Relaxed structures from a DFT study of these cases:
- (1,3-cyclohexadiene)(p-cymene)ruthenium adsorbed on a full inhibitor layer of acetic acid (bound by AcOH + OH* → C2H3O2* + H2O; 0.7 per nm²) on methylated amorphous SiO2 (a model of SiOCH), with 2.8 Si-CH3 and 1.4 OH per nm²
- the reaction O-H* + Ru(cymene)(chd) → O-Ru(cymene)(chd·H)* (Ru(cymene)(chd) = (1,3-cyclohexadiene)(p-cymene)ruthenium) at a full inhibitor layer of acetic acid (bound by AcOH + OH* → C2H3O2* + H2O; 0.7 per nm²) on methylated amorphous SiO2 (a model of SiOCH), with 2.8 Si-CH3 and 1.4 OH per nm²
- the reaction O-H* + Ru(cymene)(chd) → O-Ru(chd)(cymene·H)* (Ru(cymene)(chd) = (1,3-cyclohexadiene)(p-cymene)ruthenium) at a full inhibitor layer of acetic acid (bound by AcOH + OH* → C2H3O2* + H2O; 0.7 per nm²) on methylated amorphous SiO2 (a model of SiOCH), with 2.8 Si-CH3 and 1.4 OH per nm²
- the reaction [C2H3O2]* + Ru(cymene)(chd) → [C2H3O2]Ru(cymene)* + chd (Ru(cymene)(chd) = (1,3-cyclohexadiene)(p-cymene)ruthenium) at a full inhibitor layer of acetic acid (bound by AcOH + OH* → C2H3O2* + H2O; 0.7 per nm²) on methylated amorphous SiO2 (a model of SiOCH), with 2.8 Si-CH3 and 1.4 OH per nm²

They can include metastable forms and reference structures, such as a clean host or a free molecule. Learned potentials proposed many of the starting structures, and made any amorphous part.

A slab (C6H22O57Si29), relaxed in r2SCAN+rVV10 with the first 34 atoms held:
114
Lattice="12.0481 0 0 -0.1842 12.0409 0 0 0 25" pbc="T T F"
H 6.495 8.504 6
H 1.397 2.37 6.221
H 5.891 4.253 6.189
H 11.44 11.547 6.235
O 0.269 11.591 6.618
O 0.771 2.226 6.933
O 8.161 3.645 7.092
H 10.633 4.226 7.212
Si 6.606 3.958 7.436
Si 6.571 8.685 7.449
Si 0.771 0.764 7.654
O 7.192 10.182 7.744
H 2.94 4.14 7.884
Si 9.444 3.98 8.027
O 5.941 2.668 8.148
O 7.549 7.546 8.092
O 5.076 8.57 8.086
O 2.237 0.405 8.21
O 6.488 5.182 8.481
O 9.145 0.083 8.704
O 11.695 0.874 8.784
O 9.067 5.368 8.81
O 3.884 10.753 8.875
O 9.703 2.679 8.951
Si 7.654 6.183 8.968
Si 7.948 10.878 9.001
Si 3.326 0.06 9.347
Si 10.2 1.178 9.301
Si 4.285 9.267 9.312
O 8.806 9.659 9.647
O 2.968 8.441 9.835
O 6.863 11.426 10.101
O 5.329 9.28 10.562
O 2.308 11.819 10.685
Si 3.013 4.297 9.332
O 3.006 5.891 9.468
O 4.475 1.164 9.66
Si 5.365 2.515 9.668
O 4.383 3.747 9.99
O 1.803 3.594 10.154
O 7.305 6.459 10.517
Si 2.849 7.023 10.579
O 6.539 2.63 10.804
O 10.323 1.089 10.905
Si 9.2 9.48 11.214
O 1.409 6.794 11.294
O 10.676 10.02 11.493
O 11.731 3.26 11.552
O 4.138 7.029 11.577
Si 1.305 3.308 11.672
O 9.016 7.965 11.718
Si 7.088 11.466 11.714
Si 10.471 2.334 11.927
O 9.042 3.154 11.881
Si 4.969 8.399 11.92
Si 7.576 2.413 12.032
Si 7.673 7.088 11.951
Si 2.003 0.286 12.137
O 7.931 0.847 12.061
O 8.174 10.352 12.098
O 1.967 1.922 12.219
O 0.308 11.822 12.292
O 6.41 7.961 12.517
O 1.689 4.571 12.647
O 5.859 11.27 12.743
Si 1.159 6.118 12.753
Si 11.448 10.603 12.786
O 3.986 9.232 12.886
O 8.004 5.96 13.034
O 2.756 11.587 13.224
O 0.278 9.351 13.297
O 10.763 1.814 13.423
O 11.696 6.12 13.354
O 7.06 2.762 13.531
H 9.208 3.886 13.728
O 1.928 7.162 13.749
O 10.409 11.233 13.894
Si 3.349 10.273 13.963
Si 1.137 8.473 14.356
Si 5.948 11.251 14.409
Si 10.278 0.685 14.464
O 9.169 4.267 14.616
Si 8.502 5.761 14.573
H 7.015 9.118 14.748
H 8.259 10.357 14.684
O 8.742 0.992 14.805
O 6.197 0.736 14.927
Si 7.353 1.865 14.897
Si 11.303 6.474 14.933
O 2.269 9.484 14.892
O 9.711 6.793 14.965
O 4.523 10.713 14.957
C 7.26 10.137 15.051
O 1.05 0.413 15.193
H 6.231 5.449 15.43
O 0.06 7.843 15.389
H 11.417 4.158 15.74
C 7.101 6.035 15.729
H 6.819 7.089 15.706
O 11.035 0.904 15.925
H 0.885 5.037 16.035
C 11.843 5.112 16.049
C 0.321 0.749 16.092
H 7.264 10.179 16.143
C 7.247 2.756 16.495
H 6.319 3.323 16.576
H 8.091 3.415 16.675
H 7.358 5.782 16.758
H 11.538 5.315 17.079
H 7.231 1.989 17.274
C 0.751 1.046 17.491
H 1.83 0.957 17.574
H 0.426 2.051 17.762
H 0.259 0.353 18.177

A slab (C16H36O57RuSi29), relaxed in r2SCAN+rVV10 with the first 34 atoms held:
139
Lattice="12.0481 0 0 -0.1842 12.0409 0 0 0 30" pbc="T T F"
H 6.495 8.504 6
H 1.397 2.37 6.221
H 5.891 4.253 6.189
H 11.44 11.547 6.235
O 0.269 11.591 6.618
O 0.771 2.226 6.933
O 8.161 3.645 7.092
H 10.633 4.226 7.212
Si 6.606 3.958 7.436
Si 6.571 8.685 7.449
Si 0.771 0.764 7.654
O 7.192 10.182 7.744
H 2.94 4.14 7.884
Si 9.444 3.98 8.027
O 5.941 2.668 8.148
O 7.549 7.546 8.092
O 5.076 8.57 8.086
O 2.237 0.405 8.21
O 6.488 5.182 8.481
O 9.145 0.083 8.704
O 11.695 0.874 8.784
O 9.067 5.368 8.81
O 3.884 10.753 8.875
O 9.703 2.679 8.951
Si 7.654 6.183 8.968
Si 7.948 10.878 9.001
Si 3.326 0.06 9.346
Si 10.2 1.178 9.301
Si 4.285 9.267 9.312
O 8.806 9.659 9.647
O 2.968 8.441 9.835
O 6.863 11.426 10.101
O 5.329 9.28 10.562
O 2.308 11.819 10.685
Si 2.978 4.311 9.353
O 2.887 5.895 9.56
O 4.459 1.175 9.657
Si 5.347 2.525 9.661
O 4.372 3.766 9.976
O 1.79 3.593 10.198
O 7.243 6.502 10.479
Si 2.826 7.058 10.656
O 6.515 2.602 10.805
O 10.336 1.096 10.907
Si 9.226 9.432 11.205
O 1.444 6.943 11.492
O 10.727 9.919 11.491
O 11.676 3.306 11.553
O 4.163 7.027 11.589
Si 1.249 3.366 11.713
O 9.005 7.915 11.714
Si 7.122 11.44 11.711
Si 10.445 2.347 11.926
O 8.999 3.138 11.898
Si 7.641 7.064 11.924
Si 4.99 8.4 11.908
Si 7.542 2.374 12.035
Si 2.002 0.304 12.135
O 7.964 0.823 12.063
O 8.205 10.32 12.078
O 1.874 1.941 12.243
O 0.352 11.742 12.403
O 6.423 7.971 12.532
O 1.583 4.64 12.698
O 4.001 9.283 12.801
Si 11.422 10.528 12.824
O 5.912 11.25 12.758
O 7.861 5.809 12.892
Si 1.049 6.208 12.898
O 2.836 11.714 13.228
O 11.509 6.139 13.282
O 10.75 1.835 13.428
O 6.972 2.678 13.523
O 0.136 9.35 13.565
H 9.138 3.78 13.713
O 10.261 11.254 13.739
Si 3.39 10.317 13.881
O 1.671 7.138 14.085
Si 10.251 0.661 14.414
Si 6.008 11.201 14.419
Si 8.214 5.59 14.463
O 8.911 4.113 14.594
H 7.104 9.062 14.747
H 8.322 10.324 14.739
Si 10.977 6.373 14.835
Si 0.998 8.555 14.763
O 2.308 9.567 14.753
O 8.791 1.081 14.912
Si 7.342 1.87 14.928
O 9.373 6.644 14.873
O 4.565 10.682 14.922
O 6.265 0.667 14.984
H 5.911 5.188 15.135
C 7.314 10.084 15.068
H 6.367 6.877 15.347
H 11.269 3.989 15.382
O 11.575 7.773 15.389
C 6.708 5.847 15.48
H 1.778 0.774 15.619
O 11.279 0.673 15.726
C 11.512 4.933 15.868
H 0.542 4.969 16.028
H 2.455 5.85 15.982
C -0.146 11.734 16.145
H 7.287 10.111 16.161
O 11.491 10.582 16.255
C 1.42 0.158 16.445
H 4.1 5.442 16.45
C 7.112 2.754 16.524
H 6.875 5.678 16.543
H 6.151 3.268 16.556
H 3.727 7.874 16.623
H 1.895 11.349 16.597
H 7.905 3.454 16.762
H 11.02 4.943 16.844
C 3.149 5.824 16.82
Ru 0.377 8.785 17.044
H 1.403 0.797 17.331
H 7.086 1.976 17.291
C 3.352 7.211 17.412
H 2.785 5.119 17.573
H 2.925 9.858 17.947
H 0.839 6.079 18.006
C 2.094 7.844 17.962
H 5.337 6.757 18.16
C 2.084 9.24 18.242
C 0.911 7.12 18.29
C 4.395 7.161 18.536
C 0.935 9.819 18.842
H 4.59 8.152 18.95
H 0.901 10.897 18.965
C 11.895 7.691 19.072
H 4.048 6.518 19.349
H 11.055 7.07 19.362
C 11.906 9.038 19.39
H 10.449 10.597 19.603
C 10.801 9.712 20.139
H 9.954 9.043 20.284
H 11.145 10.047 21.122
